Relaxed structures from a DFT study of interstitial Ni at the As core of the 90° Shockley partial in GaAs (F-43m)

They can include metastable forms and reference structures, such as a clean host or a free molecule. Learned potentials proposed many of the starting structures, and made any amorphous part.

The defect in the dipole's cell (As288Ga288Ni, charge -2), relaxed in r2SCAN:
577
Lattice="19.6274 -19.6999 0.0151 21.968 19.6999 -0.0305 0 0 16.0337" pbc="T T T"
As 20.436 -16.825 0.012
Ga 22.724 -15.996 0.014
As 15.679 -13.53 0.013
As 22.624 -13.54 0.011
Ga 17.999 -12.71 0.016
Ga 24.904 -12.68 0.004
As 10.982 -10.262 0.022
As 17.968 -10.249 0.012
As 24.871 -10.24 0.004
Ga 20.288 -9.433 0.012
As 20.321 -6.975 0.013
As 27.182 -7.003 0.004
Ga 29.485 -6.225 0.019
Ga 8.594 -6.12 0.019
Ga 15.7 -6.139 0.006
Ga 22.64 -6.15 0.011
As 29.506 -3.786 0.004
As 8.502 -3.662 0.02
As 15.827 -3.684 0.002
As 22.759 -3.692 0.012
Ga 3.813 -2.868 0.014
Ga 18.188 -2.869 0.012
Ga 25.085 -2.867 0.011
As 18.532 -0.426 0.014
As 38.178 -0.437 -0.015
Ga 1.132 0.417 0.014
Ga 20.859 0.416 0.011
As 35.442 2.832 -0.011
As 21.142 2.867 0.007
As 14.357 3.001 -0.003
Ga 23.478 3.698 0.009
Ga 37.751 3.71 -0.012
Ga 16.64 3.75 0.006
As 30.603 6.103 0.01
As 16.71 6.184 0.006
As 23.584 6.156 0.003
Ga 32.945 6.942 0.004
Ga 19.003 6.993 -0.001
Ga 25.918 6.966 0.008
As 12.127 9.415 -0.009
As 19.022 9.439 -0.003
As 25.948 9.431 -0.001
Ga 14.435 10.183 0.002
Ga 21.319 10.265 -0.008
Ga 28.274 10.255 0.007
As 14.413 12.608 0.018
As 21.28 12.72 -0.016
As 28.246 12.721 -0.007
Ga 23.583 13.542 -0.015
As 23.476 15.997 -0.024
Ga 18.832 16.796 -0.027
Ga 31.806 -3.075 0.115
As 3.468 -0.416 0.077
Ga 7.913 0.397 0.06
Ga 30.601 3.616 0.053
Ga 13.879 0.621 0.278
As 32.283 -0.69 0.414
Ga 11.639 0.612 1.311
As 34.514 -0.633 1.573
Ga 12.174 -6.053 1.946
As 12.236 -3.57 1.856
Ga 35.048 -2.996 1.946
As 10.967 2.933 1.902
As 16.987 -16.802 2.017
Ga 19.291 -15.981 2.018
As 19.177 -13.526 2.017
As 26.045 -13.505 1.993
Ga 14.469 -12.745 2.02
Ga 21.481 -12.709 2.014
As 14.466 -10.26 2.012
As 21.442 -10.255 2.013
As 28.299 -10.257 1.993
Ga 30.603 -9.495 2.008
Ga 9.817 -9.397 2.029
Ga 16.8 -9.43 2.019
Ga 23.744 -9.425 2.013
As 30.586 -7.073 2.02
As 16.839 -6.962 2.024
As 23.77 -6.975 2.014
As 9.827 -6.902 2.017
Ga 26.075 -6.158 2.01
Ga 19.177 -6.149 2.019
As 5.026 -3.672 2.027
As 19.306 -3.69 2.026
As 26.173 -3.706 2.017
Ga 21.648 -2.857 2.019
Ga 28.488 -2.914 2.029
Ga 14.678 -2.81 1.984
As 28.756 -0.461 2.02
As 21.987 -0.411 2.01
Ga 17.491 0.408 2.038
Ga 24.364 0.412 1.99
Ga 39.326 0.45 1.956
As 4.24 2.872 2.004
As 17.715 2.866 2.009
As 24.644 2.865 2.001
Ga 34.171 3.522 2.026
Ga 27.025 3.647 2.018
Ga 20.02 3.697 2.011
Ga 6.493 3.755 1.965
Ga 13.21 3.823 1.973
As 34.112 6.048 1.999
As 27.093 6.125 2.004
As 13.27 6.24 2.003
As 20.128 6.153 2.003
Ga 29.442 6.931 2.031
Ga 8.702 7.014 1.95
Ga 15.575 6.986 2.01
Ga 22.438 6.983 2.005
As 15.58 9.419 2.016
As 22.472 9.443 1.998
As 29.463 9.423 2.008
Ga 17.868 10.247 2
Ga 24.788 10.269 2
As 17.827 12.693 1.991
As 24.761 12.731 1.994
Ga 20.112 13.526 1.987
Ga 27.079 13.566 2
As 20.004 15.979 1.975
Ga 22.284 16.815 1.976
As 21.998 19.276 1.973
Ga 32.892 -6.347 2.05
As 32.846 -3.954 2.11
Ga 7.345 -2.793 2.066
As 15.202 -0.401 2.064
Ga 4.659 0.424 2.069
As 31.717 2.756 2.076
As 7.041 -0.338 2.206
Ga 31.049 0.363 2.212
As 11.751 -0.363 3.637
Ni 34.14 -0.401 3.712
Ga 11.187 -2.752 3.916
Ga 9.858 3.807 3.93
As 9.848 6.237 3.946
As 20.443 -16.82 4.025
Ga 22.734 -15.991 4.027
As 15.706 -13.496 4.021
As 22.624 -13.539 4.02
Ga 18.022 -12.69 4.021
Ga 24.914 -12.711 4.013
As 10.98 -10.271 4.025
As 24.871 -10.263 4.014
As 17.983 -10.237 4.019
Ga 27.166 -9.452 4.003
Ga 13.299 -9.391 4.007
Ga 20.3 -9.425 4.018
As 20.333 -6.972 4.018
As 27.167 -7.018 4.015
As 13.319 -6.901 3.986
Ga 29.464 -6.244 4.022
Ga 15.675 -6.11 4.025
Ga 22.647 -6.141 4.018
Ga 8.671 -6.006 4.027
As 22.77 -3.691 4.017
As 36.213 -3.723 3.982
As 15.77 -3.644 4.035
As 8.698 -3.497 4.033
Ga 3.786 -2.878 4.02
Ga 18.153 -2.851 4.023
Ga 25.092 -2.86 4.03
As 3.458 -0.421 4.021
As 25.415 -0.419 4.023
As 38.358 -0.42 4.005
Ga 1.143 0.425 4.002
Ga 20.856 0.416 4.029
Ga 36.132 0.495 3.962
As 28.156 2.81 4.043
As 14.283 2.869 3.96
As 21.154 2.868 4.008
As 35.493 2.893 4.03
As 7.575 3 3.995
Ga 16.579 3.681 4.005
Ga 23.492 3.694 4.007
Ga 37.786 3.759 3.995
As 16.682 6.135 4.01
As 23.598 6.159 4.002
Ga 32.941 6.93 4.001
Ga 12.139 7.027 4.004
Ga 18.982 6.961 4.005
Ga 25.931 6.98 4.002
As 19.01 9.414 3.999
As 12.131 9.452 4.008
As 25.97 9.453 3.998
Ga 14.442 10.211 4.027
Ga 21.308 10.25 4.001
Ga 28.302 10.293 4.005
As 14.423 12.636 4.047
As 21.271 12.706 3.993
As 28.306 12.78 3.997
Ga 16.684 13.526 3.992
Ga 23.571 13.532 3.994
As 23.457 15.987 3.986
Ga 18.855 16.805 3.983
As 29.469 -3.824 4.051
Ga 31.746 -3.072 4.107
As 18.508 -0.409 4.08
Ga 27.783 0.345 4.133
Ga 14.049 0.395 4.051
Ga 30.567 3.573 4.091
As 30.602 6.075 4.052
As 31.952 -0.686 4.171
Ga 8.077 0.611 4.293
Ga 10.312 0.602 5.333
As 34.771 -0.497 5.943
As 10.942 2.925 5.91
As 16.985 -16.808 6.035
Ga 19.289 -15.983 6.036
As 19.175 -13.527 6.029
As 26.047 -13.499 6.03
Ga 14.497 -12.708 6.022
Ga 21.48 -12.711 6.027
As 21.44 -10.255 6.024
As 28.31 -10.252 6.004
As 14.478 -10.237 6.01
Ga 30.609 -9.463 6.024
Ga 9.814 -9.401 6.027
Ga 16.81 -9.424 6.02
Ga 23.741 -9.424 6.016
As 16.847 -6.965 6.015
As 23.767 -6.975 6.023
As 30.6 -7.037 6.03
As 9.825 -6.907 6.029
Ga 19.181 -6.153 6.019
Ga 26.074 -6.156 6.021
Ga 12.169 -6.056 6.01
As 5.002 -3.702 6.016
As 19.305 -3.699 6.015
As 26.172 -3.714 6.035
As 12.223 -3.568 6.008
Ga 21.642 -2.866 6.016
Ga 35.084 -2.932 6.009
Ga 7.307 -2.813 6.016
Ga 28.452 -2.814 6.033
As 21.959 -0.42 6.021
Ga 24.281 0.421 6.005
Ga 39.392 0.448 6.027
As 4.237 2.879 6.02
As 17.694 2.86 6.014
As 24.621 2.872 6.016
Ga 13.232 3.716 5.973
Ga 20.013 3.682 6.008
Ga 26.989 3.69 6.02
Ga 34.216 3.661 6.031
Ga 6.5 3.76 6.024
As 20.124 6.143 6.008
As 34.143 6.136 6.011
As 13.258 6.165 5.991
As 27.076 6.155 6.015
Ga 8.711 7.011 5.966
Ga 15.557 6.961 6.013
Ga 22.438 6.971 6.006
Ga 29.425 6.954 6.031
As 15.576 9.401 6.026
As 22.469 9.431 6.003
As 29.457 9.438 6.014
Ga 17.867 10.231 6
Ga 24.785 10.253 6.002
As 17.834 12.678 5.986
As 24.752 12.713 5.996
Ga 20.117 13.524 6
Ga 27.067 13.543 5.995
As 20.015 15.979 5.99
Ga 22.297 16.82 5.998
As 22.075 19.288 6.018
Ga 32.899 -6.271 6.067
As 32.866 -3.852 6.117
Ga 14.633 -2.783 6.061
As 29.032 -0.466 6.053
As 6.758 -0.402 6.097
Ga 4.481 0.415 6.061
Ga 17.314 0.416 6.077
As 31.875 2.781 6.104
As 14.921 -0.333 6.202
Ga 32.394 0.352 6.314
As 10.201 -0.388 7.64
Ga 35.947 0.414 7.847
Ga 10.812 -2.776 7.916
Ga 27.699 0.354 7.87
Ga 9.874 3.774 7.93
As 20.448 -16.822 8.043
Ga 22.733 -15.991 8.038
As 15.679 -13.527 8.031
As 22.631 -13.534 8.031
Ga 18 -12.708 8.033
Ga 24.911 -12.672 8.022
As 10.973 -10.26 8.037
As 17.966 -10.249 8.03
As 24.88 -10.231 8.021
Ga 13.305 -9.421 8.017
Ga 20.286 -9.433 8.027
Ga 27.183 -9.427 8.008
As 20.315 -6.978 8.029
As 27.199 -6.986 8.02
As 13.347 -6.946 7.994
Ga 22.631 -6.152 8.025
Ga 29.501 -6.19 8.032
Ga 8.594 -6.119 8.034
Ga 15.695 -6.142 8.022
As 36.235 -3.807 7.988
As 8.502 -3.662 8.036
As 15.82 -3.686 8.017
As 22.738 -3.699 8.029
As 29.538 -3.747 8.028
Ga 3.819 -2.87 8.038
Ga 18.18 -2.872 8.023
Ga 25.053 -2.863 8.014
As 18.519 -0.429 8.023
As 25.347 -0.419 8.017
As 38.243 -0.436 7.983
Ga 20.839 0.417 8.01
As 28.13 2.813 8.011
As 35.445 2.836 8.017
As 7.631 2.88 8.004
As 21.138 2.866 8.018
As 14.359 2.999 8.01
Ga 16.642 3.747 8.018
Ga 23.475 3.697 8.016
Ga 37.757 3.716 8.01
As 30.589 6.076 8.031
As 9.842 6.208 7.964
As 16.713 6.182 8.018
As 23.583 6.156 8.016
Ga 32.922 6.944 8.009
Ga 12.14 6.986 7.992
Ga 19.006 6.991 8.012
Ga 25.915 6.971 8.02
As 12.132 9.416 7.997
As 19.023 9.438 8.008
As 25.946 9.434 8.014
Ga 14.431 10.206 8.03
Ga 21.322 10.26 8.008
Ga 28.274 10.254 8.019
As 21.285 12.714 8.004
As 28.246 12.72 8.008
Ga 16.692 13.459 7.996
Ga 23.587 13.538 8.005
As 23.483 15.992 8.001
Ga 18.85 16.794 7.993
As 3.494 -0.416 8.118
Ga 1.172 0.423 8.08
Ga 7.912 0.398 8.079
Ga 30.543 3.571 8.06
As 14.406 12.639 8.057
Ga 31.846 -3.032 8.178
Ga 13.883 0.618 8.291
As 32.355 -0.642 8.669
Ga 11.642 0.61 9.325
As 34.676 -0.609 9.688
As 12.235 -3.57 9.873
As 28.68 -0.456 9.95
As 10.969 2.932 9.916
As 16.986 -16.819 10.033
Ga 19.288 -15.986 10.041
As 19.17 -13.533 10.034
As 26.049 -13.504 10.01
Ga 14.459 -12.753 10.035
Ga 21.476 -12.714 10.032
As 14.458 -10.267 10.028
As 21.437 -10.259 10.029
As 28.306 -10.256 10.007
Ga 30.617 -9.505 10.015
Ga 9.811 -9.393 10.044
Ga 16.793 -9.437 10.035
Ga 23.739 -9.429 10.028
As 30.604 -7.083 10.018
As 16.83 -6.969 10.041
As 23.763 -6.98 10.027
As 9.825 -6.9 10.034
Ga 19.166 -6.156 10.035
Ga 26.069 -6.165 10.02
Ga 12.173 -6.052 9.963
As 5.03 -3.674 10.049
As 19.285 -3.697 10.043
As 26.15 -3.714 10.018
Ga 35.093 -3.022 9.986
Ga 21.62 -2.863 10.03
Ga 28.457 -2.915 10.024
Ga 14.677 -2.811 10.002
As 21.904 -0.412 10.039
Ga 24.239 0.428 10.007
Ga 39.288 0.426 10.002
As 4.247 2.871 10.027
As 17.715 2.863 10.023
As 24.616 2.871 10.024
Ga 34.128 3.556 10.014
Ga 20.019 3.693 10.026
Ga 26.998 3.666 10.02
Ga 6.498 3.756 9.984
Ga 13.212 3.82 9.988
As 27.079 6.139 10.026
As 34.089 6.065 10.006
As 13.271 6.238 10.017
As 20.129 6.15 10.018
Ga 29.431 6.932 10.039
Ga 8.706 7.015 9.965
Ga 15.578 6.979 10.022
Ga 22.439 6.981 10.021
As 15.585 9.411 10.027
As 22.474 9.441 10.016
As 29.46 9.425 10.024
Ga 17.874 10.235 10.018
Ga 24.789 10.267 10.018
As 17.836 12.679 10.011
As 24.764 12.728 10.013
Ga 20.118 13.521 10.007
Ga 27.082 13.565 10.017
As 20.011 15.974 9.997
Ga 22.289 16.814 10
As 21.977 19.272 10.01
Ga 32.893 -6.308 10.103
Ga 7.349 -2.794 10.086
As 15.202 -0.402 10.081
Ga 4.674 0.424 10.104
Ga 17.492 0.406 10.054
As 31.679 2.744 10.112
As 32.85 -3.884 10.198
As 7.051 -0.339 10.231
Ga 30.953 0.362 10.382
As 11.754 -0.363 11.654
Ga 35.689 0.398 11.825
Ga 11.189 -2.751 11.934
As 38.084 -0.43 11.933
Ga 9.861 3.803 11.947
As 20.442 -16.826 12.043
Ga 22.732 -15.996 12.045
As 15.671 -13.549 12.033
As 22.618 -13.545 12.036
Ga 17.993 -12.722 12.035
Ga 24.909 -12.721 12.029
As 10.976 -10.266 12.041
As 17.965 -10.263 12.034
As 24.862 -10.276 12.029
Ga 27.158 -9.477 12.017
Ga 13.298 -9.392 12.024
Ga 20.284 -9.443 12.032
As 20.319 -6.986 12.033
As 27.15 -7.047 12.023
As 13.317 -6.902 12.003
Ga 29.461 -6.335 12.021
Ga 22.633 -6.155 12.029
Ga 15.672 -6.112 12.043
Ga 8.673 -6.007 12.046
As 29.437 -3.925 12.008
As 36.225 -3.763 12.016
As 22.743 -3.701 12.028
Ga 3.787 -2.879 12.039
Ga 18.147 -2.853 12.046
Ga 25.057 -2.876 12.018
As 3.447 -0.423 12.044
As 25.315 -0.423 12.018
Ga 1.124 0.416 12.029
Ga 27.629 0.38 11.954
As 28.135 2.817 12.047
As 35.41 2.846 11.993
As 14.283 2.868 11.978
As 21.144 2.87 12.033
As 7.579 2.997 12.012
Ga 16.581 3.675 12.021
Ga 23.479 3.704 12.027
Ga 37.744 3.69 11.993
As 16.685 6.128 12.023
As 9.848 6.233 11.961
As 23.592 6.166 12.025
Ga 32.931 6.938 12.018
Ga 12.139 7.017 12.02
Ga 18.984 6.954 12.022
Ga 25.926 6.987 12.025
As 12.13 9.44 12.023
As 19.015 9.405 12.017
As 25.968 9.457 12.02
Ga 14.443 10.184 12.039
Ga 21.31 10.247 12.02
Ga 28.301 10.296 12.021
As 21.274 12.704 12.013
As 28.307 12.781 12.015
Ga 16.685 13.487 12.014
Ga 23.574 13.53 12.013
As 23.46 15.985 12.007
Ga 18.843 16.816 11.987
As 15.766 -3.646 12.055
As 8.701 -3.499 12.052
As 18.489 -0.409 12.111
Ga 14.051 0.395 12.07
Ga 20.828 0.42 12.07
Ga 30.56 3.597 12.113
As 30.588 6.09 12.07
As 14.426 12.607 12.063
Ga 31.658 -3.064 12.194
Ga 8.085 0.61 12.314
As 31.107 -0.66 12.664
Ga 10.317 0.602 13.353
As 28.854 -0.629 13.809
As 34.776 -0.477 13.862
As 10.944 2.925 13.929
As 16.954 -16.829 14.036
Ga 19.267 -16.001 14.041
As 19.157 -13.544 14.043
As 26.045 -13.504 14.046
Ga 14.502 -12.708 14.037
Ga 21.465 -12.725 14.041
As 21.427 -10.269 14.039
As 28.306 -10.261 14.021
As 14.48 -10.238 14.025
Ga 30.609 -9.484 14.044
Ga 9.817 -9.402 14.048
Ga 16.811 -9.426 14.036
Ga 23.728 -9.443 14.031
As 30.596 -7.06 14.049
As 16.848 -6.966 14.032
As 23.747 -6.995 14.035
As 9.826 -6.908 14.048
Ga 19.182 -6.154 14.037
Ga 26.054 -6.201 14.031
Ga 12.17 -6.055 14.028
As 26.108 -3.757 14.03
As 5.003 -3.703 14.033
As 19.308 -3.699 14.035
As 12.223 -3.568 14.027
Ga 28.411 -3.033 13.998
Ga 21.645 -2.866 14.039
Ga 35.066 -2.942 14.006
Ga 7.308 -2.814 14.033
Ga 24.286 0.431 14.041
Ga 39.222 0.409 13.976
As 4.238 2.876 14.035
As 17.691 2.861 14.037
As 24.616 2.878 14.036
Ga 13.233 3.716 13.992
Ga 20.01 3.684 14.034
Ga 26.981 3.686 14.029
Ga 34.222 3.679 14.036
Ga 6.501 3.757 14.04
As 20.122 6.144 14.031
As 34.15 6.146 14.02
As 13.257 6.164 14.011
As 27.077 6.153 14.034
Ga 15.559 6.947 14.027
Ga 8.709 7.003 13.983
Ga 22.435 6.973 14.029
As 15.581 9.382 14.036
As 22.469 9.433 14.024
As 29.455 9.446 14.033
Ga 17.87 10.219 14.017
Ga 24.785 10.254 14.024
As 17.839 12.663 14.005
As 24.752 12.714 14.016
Ga 20.113 13.531 14.011
Ga 27.068 13.542 14.013
As 20.002 15.99 14
Ga 22.284 16.825 14.007
As 21.965 19.284 13.997
Ga 32.898 -6.308 14.07
As 32.859 -3.884 14.117
Ga 14.633 -2.782 14.082
As 6.76 -0.404 14.112
As 21.966 -0.419 14.05
Ga 4.483 0.413 14.073
Ga 17.309 0.417 14.108
As 31.898 2.815 14.113
Ga 29.422 6.967 14.051
As 14.917 -0.332 14.226
Ga 32.513 0.411 14.297
As 10.202 -0.388 15.659
Ga 10.812 -2.777 15.934
Ga 35.863 0.393 15.866
Ga 9.873 3.773 15.948
Ga 13.311 -9.418 16.034
Ga 27.174 -9.442 16.025
As 13.351 -6.944 16.01
As 36.219 -3.801 15.993
As 25.485 -0.424 15.977
Ga 27.879 0.402 15.977
As 28.19 2.847 16.007
As 7.63 2.878 16.021
As 9.839 6.206 15.983
Ga 12.136 6.986 16.013
Ga 16.686 13.463 16
